Relaxed structures: P-421m BaSe3(001) on Fm-3m BaS(100)

2 cells of BaSe3(001) on 5 of BaS(100), with [110] along [01-3]; the film is strained by −2.3% and −2.3% in the plane and +1.9% along its normal. The learned potential PET-MAD placed the film on the substrate, for up to three pairs of terminations. DFT then relaxed up to 6 Å on each side of the interface, with the rest of the substrate held and the rest of the film rigid, and the same atoms of each slab alone.

The interface (54 Ba, 30 S and 72 Se atoms), relaxed in r2SCAN+rVV10:
156
Lattice="4.517 9.034 0 -9.034 4.517 0 0 0 57.6" pbc="T T F"
Ba -2.255 2.259 6.603
S -9.032 4.519 6.609
S -4.515 4.519 6.609
S 0.002 4.519 6.609
Ba -6.772 6.776 6.603
Ba -2.255 6.776 6.603
Ba 2.262 6.776 6.603
S -4.515 9.036 6.609
S 0.002 9.036 6.609
Ba -2.255 11.293 6.603
S -2.257 2.264 9.735
Ba -9.03 4.521 9.743
Ba -4.513 4.521 9.743
Ba 0.004 4.521 9.743
S -6.774 6.781 9.735
S -2.257 6.781 9.735
S 2.26 6.781 9.735
Ba -4.513 9.038 9.743
Ba 0.004 9.038 9.743
S -2.257 11.298 9.735
S 0 0 12.952
Ba -2.259 2.259 12.952
S -4.517 4.517 12.952
S 0 4.517 12.952
Ba -6.775 6.776 12.952
Ba -2.259 6.776 12.952
Ba 2.259 6.776 12.952
S -4.517 9.034 12.952
S 0 9.034 12.952
Ba -2.258 11.293 12.952
Ba 0 0 16.146
S -2.259 2.259 16.146
Ba -4.517 4.517 16.146
Ba 0 4.517 16.146
S -6.775 6.776 16.146
S -2.259 6.776 16.146
S 2.259 6.776 16.146
Ba -4.517 9.034 16.146
Ba 0 9.034 16.146
S -2.258 11.293 16.146
Ba -2.243 2.256 19.349
S -4.485 4.517 19.328
Ba -6.749 6.786 19.328
Ba 2.271 6.777 19.323
Ba -2.255 11.302 19.304
S -0.009 0.004 19.386
S 0.026 4.537 19.377
Ba -2.246 6.781 19.38
S 0.018 9.014 19.396
S -4.515 9.052 19.37
S -2.318 11.343 22.335
S -6.626 6.798 22.405
S -2.25 2.196 22.477
Ba -4.498 4.487 22.475
Ba 0.013 4.449 22.585
Ba -8.871 4.66 22.561
S -2.225 6.746 22.582
S 2.333 6.921 22.572
Ba -4.451 9.037 22.573
Ba -0.093 9.149 22.582
Se 2.056 6.008 24.677
Se -0.263 2.555 25.295
Se -2.155 8.79 25.265
Se -5.273 3.502 25.572
Se -1.526 10.615 26.757
Se 0.933 3.91 26.911
Ba -0.161 7.055 27.21
Ba -7.338 5.288 27.326
Ba -4.811 9.488 27.255
Ba -2.654 2.796 27.377
Se 3.019 8.361 28.043
Se -3.718 6.157 28.148
Se 1.245 9.248 29.336
Se -4.222 12.014 29.319
Se -1.925 5.271 29.412
Se -5.499 7.037 29.43
Se -5.153 3.399 29.619
Se 1.691 5.598 29.64
Se -2.335 8.881 29.569
Se -0.165 2.074 29.754
Se -1.487 10.645 30.932
Se 0.773 3.857 31.002
Ba -2.614 2.744 31.68
Ba -7.128 5.003 31.678
Ba -0.353 7.262 31.678
Ba -4.872 9.519 31.68
Se -3.739 6.133 32.434
Se 3.036 8.392 32.434
Se -1.969 5.264 33.763
Se -5.511 6.998 33.764
Se 1.264 9.257 33.764
Se -4.228 12.04 33.763
Se -0.093 2.101 33.905
Se -5.134 3.383 33.906
Se 1.642 5.642 33.906
Se -2.352 8.876 33.905
Se 0.775 3.87 35.236
Se -1.483 10.646 35.236
Ba -2.614 2.744 35.991
Ba -7.128 5.003 35.99
Ba -0.353 7.262 35.99
Ba -4.872 9.519 35.991
Se -3.739 6.133 36.745
Se 3.036 8.392 36.745
Se -1.969 5.264 38.074
Se -5.511 6.998 38.075
Se 1.264 9.257 38.075
Se -4.228 12.04 38.074
Se -0.093 2.101 38.216
Se -5.134 3.383 38.217
Se 1.642 5.642 38.217
Se -2.352 8.876 38.216
Se 0.775 3.87 39.547
Se -1.483 10.646 39.547
Ba -2.614 2.744 40.303
Ba -7.128 5.003 40.301
Ba -0.353 7.262 40.301
Ba -4.872 9.519 40.303
Se -3.739 6.133 41.056
Se 3.036 8.392 41.056
Se -1.969 5.264 42.385
Se -5.511 6.998 42.386
Se 1.264 9.257 42.386
Se -4.228 12.04 42.385
Se -0.093 2.101 42.527
Se -5.134 3.383 42.528
Se 1.642 5.642 42.528
Se -2.352 8.876 42.527
Se 0.775 3.87 43.858
Se -1.483 10.646 43.858
Ba -2.614 2.744 44.614
Ba -7.128 5.003 44.612
Ba -0.353 7.262 44.612
Ba -4.872 9.519 44.614
Se -3.739 6.133 45.368
Se 3.036 8.392 45.368
Se -1.96 5.24 46.677
Se -5.52 7.02 46.681
Se 1.256 9.279 46.681
Se -4.218 12.015 46.677
Se -0.127 2.07 46.839
Se -5.103 3.407 46.837
Se 1.673 5.666 46.837
Se -2.385 8.846 46.839
Se 0.778 3.866 48.087
Se -1.48 10.642 48.087
Ba -2.608 2.741 48.961
Ba -7.126 5.002 48.957
Ba -0.35 7.26 48.957
Ba -4.867 9.517 48.961
Se -3.743 6.132 49.573
Se 3.033 8.39 49.573
Se -2.013 5.268 50.944
Se -5.471 6.994 50.95
Se 1.304 9.253 50.95
Se -4.271 12.044 50.944

The strained slab of P-421m BaSe3(001) alone (24 Ba and 72 Se atoms), relaxed in r2SCAN+rVV10:
96
Lattice="4.517 9.034 0 -9.034 4.517 0 0 0 40.32" pbc="T T F"
Se -0.04 2.184 7.376
Se -5.091 3.381 7.379
Se 1.691 5.633 7.379
Se -2.29 8.959 7.376
Se 0.824 3.908 8.759
Se -1.432 10.686 8.758
Ba -2.561 2.791 9.325
Ba -7.079 5.049 9.328
Ba -0.296 7.303 9.328
Ba -4.812 9.563 9.325
Se -3.686 6.175 10.155
Se 3.089 8.432 10.155
Se -1.907 5.283 11.428
Se -5.467 7.064 11.426
Se 1.309 9.324 11.426
Se -4.166 12.057 11.428
Se -0.05 2.16 11.646
Se -5.069 3.409 11.642
Se 1.708 5.666 11.642
Se -2.307 8.935 11.646
Se 0.827 3.915 12.991
Se -1.431 10.691 12.991
Ba -2.56 2.784 13.697
Ba -7.075 5.044 13.695
Ba -0.299 7.302 13.695
Ba -4.819 9.559 13.697
Se -3.686 6.174 14.451
Se 3.089 8.432 14.451
Se -1.916 5.304 15.779
Se -5.458 7.038 15.78
Se 1.317 9.297 15.78
Se -4.174 12.08 15.779
Se -0.04 2.141 15.921
Se -5.081 3.424 15.922
Se 1.695 5.682 15.922
Se -2.298 8.917 15.921
Se 0.829 3.911 17.252
Se -1.43 10.686 17.252
Ba -2.56 2.784 18.008
Ba -7.075 5.044 18.006
Ba -0.299 7.302 18.006
Ba -4.819 9.559 18.008
Se -3.686 6.174 18.762
Se 3.089 8.432 18.762
Se -1.916 5.304 20.09
Se -5.458 7.038 20.091
Se 1.317 9.297 20.091
Se -4.174 12.08 20.09
Se -0.04 2.141 20.233
Se -5.081 3.424 20.233
Se 1.695 5.682 20.233
Se -2.298 8.917 20.233
Se 0.829 3.911 21.563
Se -1.43 10.686 21.563
Ba -2.56 2.784 22.319
Ba -7.075 5.044 22.317
Ba -0.299 7.302 22.317
Ba -4.819 9.559 22.319
Se -3.686 6.174 23.073
Se 3.089 8.432 23.073
Se -1.916 5.304 24.401
Se -5.458 7.038 24.403
Se 1.317 9.297 24.403
Se -4.174 12.08 24.401
Se -0.04 2.141 24.544
Se -5.081 3.424 24.544
Se 1.695 5.682 24.544
Se -2.298 8.917 24.544
Se 0.829 3.911 25.874
Se -1.43 10.686 25.874
Ba -2.56 2.784 26.63
Ba -7.075 5.044 26.628
Ba -0.299 7.302 26.628
Ba -4.819 9.559 26.63
Se -3.686 6.174 27.384
Se 3.089 8.432 27.384
Se -1.907 5.28 28.693
Se -5.467 7.06 28.698
Se 1.309 9.319 28.698
Se -4.165 12.055 28.693
Se -0.074 2.11 28.855
Se -5.049 3.448 28.853
Se 1.726 5.706 28.853
Se -2.332 8.886 28.855
Se 0.832 3.907 30.103
Se -1.427 10.682 30.103
Ba -2.555 2.781 30.977
Ba -7.072 5.042 30.974
Ba -0.297 7.301 30.974
Ba -4.813 9.557 30.977
Se -3.689 6.172 31.589
Se 3.086 8.43 31.589
Se -1.96 5.309 32.96
Se -5.418 7.035 32.966
Se 1.358 9.293 32.966
Se -4.218 12.084 32.96
